Relaxed surfaces of Li2SnSi15Y14 (Pmm2)

Miller indices refer to the conventional cell with roughly a = 4.3 Å, b = 3.8 Å, c = 42.1 Å. A slab's termination, or an adsorbate's site, needn't be the most stable one. Unless it was free, the lattice is the bulk crystal's, which may come from another functional.

A (110) slab (8 Li, 60 Si, 4 Sn and 56 Y atoms), relaxed in r2SCAN with the first 64 atoms held:
128
Lattice="5.7586 0 0 0 42.0822 0 0 0 28.1804" pbc="T T F"
Si 4.475 3.221 11.943
Y 1.596 3.849 11.943
Y 4.475 6.211 11.943
Si 1.596 6.889 11.943
Si 4.475 13.771 11.943
Y 1.596 14.458 11.943
Y 4.475 16.771 11.943
Si 1.596 17.457 11.943
Si 4.475 24.337 11.943
Y 1.596 25.021 11.943
Y 4.475 27.337 11.943
Si 1.596 28.022 11.943
Si 4.475 34.902 11.943
Y 1.596 35.59 11.943
Y 4.475 37.944 11.943
Si 1.596 38.508 11.943
Li 0.312 1.142 13.375
Si 3.192 1.749 13.375
Si 0.312 8.484 13.375
Y 3.192 9.172 13.375
Y 0.312 11.49 13.375
Si 3.192 12.175 13.375
Si 0.312 19.054 13.375
Y 3.192 19.74 13.375
Y 0.312 22.053 13.375
Si 3.192 22.74 13.375
Si 0.312 29.619 13.375
Y 3.192 30.302 13.375
Y 0.312 32.625 13.375
Si 3.192 33.307 13.375
Sn 0.312 40.365 13.375
Li 3.192 41.132 13.375
Si 1.908 3.221 14.806
Y 4.787 3.849 14.806
Y 1.908 6.211 14.806
Si 4.787 6.889 14.806
Si 1.908 13.771 14.806
Y 4.787 14.458 14.806
Y 1.908 16.771 14.806
Si 4.787 17.457 14.806
Si 1.908 24.337 14.806
Y 4.787 25.021 14.806
Y 1.908 27.337 14.806
Si 4.787 28.022 14.806
Si 1.908 34.902 14.806
Y 4.787 35.59 14.806
Y 1.908 37.944 14.806
Si 4.787 38.508 14.806
Li 3.504 1.142 16.237
Si 0.625 1.749 16.237
Si 3.504 8.484 16.237
Y 0.625 9.172 16.237
Y 3.504 11.49 16.237
Si 0.625 12.175 16.237
Si 3.504 19.054 16.237
Y 0.625 19.74 16.237
Y 3.504 22.053 16.237
Si 0.625 22.74 16.237
Si 3.504 29.619 16.237
Y 0.625 30.302 16.237
Y 3.504 32.625 16.237
Si 0.625 33.307 16.237
Sn 3.504 40.365 16.237
Li 0.625 41.132 16.237
Li 2.901 41.151 7.57
Sn 0.09 40.24 7.701
Li 5.583 1.045 7.893
Si 2.78 1.805 7.857
Si 4.278 38.515 8.976
Si 1.364 3.176 9.087
Y 4.229 3.926 9.116
Y 1.415 6.26 9.138
Si 4.316 6.99 9.111
Si 1.423 24.287 9.113
Si 4.296 28.025 9.109
Si 1.429 34.808 9.111
Y 4.291 35.539 9.123
Y 1.395 37.839 9.072
Y 4.269 25.016 9.155
Y 1.386 27.287 9.154
Sn 2.774 40.33 10.336
Si 2.896 8.48 10.413
Si 0.014 22.761 10.415
Si 2.88 29.555 10.4
Si 0.003 33.334 10.416
Si 5.719 1.763 10.495
Si 0.111 12.256 10.548
Si 2.986 18.978 10.549
Y 5.751 30.29 10.538
Li 2.823 1.117 10.62
Y 0.01 9.222 10.57
Y 2.98 11.528 10.566
Y 0.096 19.707 10.572
Y 2.891 22.014 10.56
Y 2.867 32.605 10.556
Li 5.578 41.129 10.571
Si 5.116 3.276 17.608
Y 2.21 3.836 17.627
Y 5.1 6.203 17.634
Si 5.09 13.751 17.634
Y 2.224 14.474 17.642
Y 5.104 16.752 17.64
Si 2.211 17.475 17.634
Y 2.237 25.022 17.632
Y 5.115 27.34 17.641
Y 5.093 37.964 17.636
Y 2.212 35.602 17.654
Si 2.226 38.473 17.686
Si 2.228 6.93 17.77
Si 5.108 24.297 17.777
Si 2.224 28.077 17.774
Si 5.098 34.848 17.764
Y 3.737 9.157 19.036
Y 0.851 22.064 19.043
Y 3.72 30.339 19.029
Y 0.843 32.604 19.023
Si 0.833 8.433 19.088
Y 0.926 11.46 19.053
Y 3.805 19.758 19.052
Si 3.701 22.784 19.079
Si 0.81 29.606 19.072
Si 3.694 33.337 19.077
Si 3.802 12.211 19.188
Si 0.922 19.013 19.189
Y 5.302 14.475 20.43
Y 2.423 16.748 20.429
Si 2.391 13.748 20.475
Si 5.27 17.475 20.475

A (011) slab (6 Li, 45 Si, 3 Sn and 42 Y atoms), relaxed in r2SCAN with the first 40 atoms held:
96
Lattice="4.2871 0 0 0 42.2575 0 0 0 28.0828" pbc="T T F"
Y 0 6.36 11.751
Si 2.144 28.256 11.821
Si 2.144 8.624 11.958
Y 0 30.526 12.028
Y 2.144 11.618 12.231
Si 0 33.519 12.302
Si 0 13.888 12.439
Y 2.144 35.792 12.509
Y 0 16.876 12.712
Si 2.144 38.698 12.775
Si 2.144 19.15 12.919
Li 0 41.311 13.014
Y 2.144 22.136 13.192
Si 0 1.742 13.259
Si 0 24.411 13.4
Y 2.144 3.833 13.45
Si 2.144 6.86 13.727
Y 0 27.399 13.673
Y 0 9.134 13.935
Si 2.144 29.671 13.881
Si 0 12.124 14.208
Y 2.144 32.665 14.154
Y 2.144 14.398 14.416
Si 0 34.932 14.361
Y 0 37.961 14.638
Si 2.144 17.384 14.689
Y 0 19.658 14.896
Sn 2.144 40.372 14.858
Li 2.144 0.962 15.119
Si 0 22.646 15.169
Si 0 3.033 15.308
Y 2.144 24.917 15.377
Y 0 6.01 15.58
Si 2.144 27.906 15.65
Si 2.144 8.274 15.787
Y 0 30.176 15.857
Y 2.144 11.268 16.06
Si 0 33.169 16.131
Si 0 13.539 16.268
Y 2.144 35.442 16.338
Si 0 4.082 7.905
Y 0 6.915 7.899
Si 2.144 8.944 8.084
Y 2.144 12.073 8.376
Si 0 14.112 8.54
Y 0 17.31 8.863
Si 2.144 19.35 9.02
Si 0 2.245 9.343
Y 2.144 22.561 9.343
Si 0 24.602 9.501
Li 0 41.886 9.575
Y 2.144 4.305 9.718
Y 0 27.829 9.842
Si 2.144 7.364 9.889
Si 2.144 29.847 10.016
Y 0 9.556 10.099
Y 2.144 33.064 10.332
Si 0 12.542 10.35
Y 2.144 14.776 10.545
Si 0 35.092 10.501
Sn 2.144 40.397 10.656
Si 2.144 17.779 10.83
Y 0 38.181 10.789
Y 0 20.023 11.02
Li 2.144 1.245 11.259
Si 0 23.029 11.31
Si 0 3.339 11.484
Y 2.144 25.27 11.5
Y 0 16.524 16.588
Si 2.144 38.451 16.699
Si 2.144 18.764 16.778
Li 0 40.628 16.983
Y 2.144 21.769 17.068
Si 0 1.705 17.312
Y 2.144 3.582 17.285
Si 0 24.013 17.258
Y 0 27.012 17.54
Si 2.144 6.714 17.59
Si 2.144 29.243 17.736
Y 0 8.738 17.754
Y 2.144 32.229 17.974
Si 0 11.949 18.074
Li 2.144 0.374 18.231
Y 2.144 13.966 18.247
Si 0 34.417 18.205
Y 0 37.454 18.491
Si 2.144 17.192 18.588
Y 0 19.233 18.746
Sn 2.144 39.844 19.044
Si 0 22.441 19.067
Y 2.144 24.482 19.226
Si 2.144 27.673 19.546
Y 0 29.709 19.715
Si 0 32.804 19.989
Y 2.144 34.808 20.238
Si 2.144 37.581 20.358
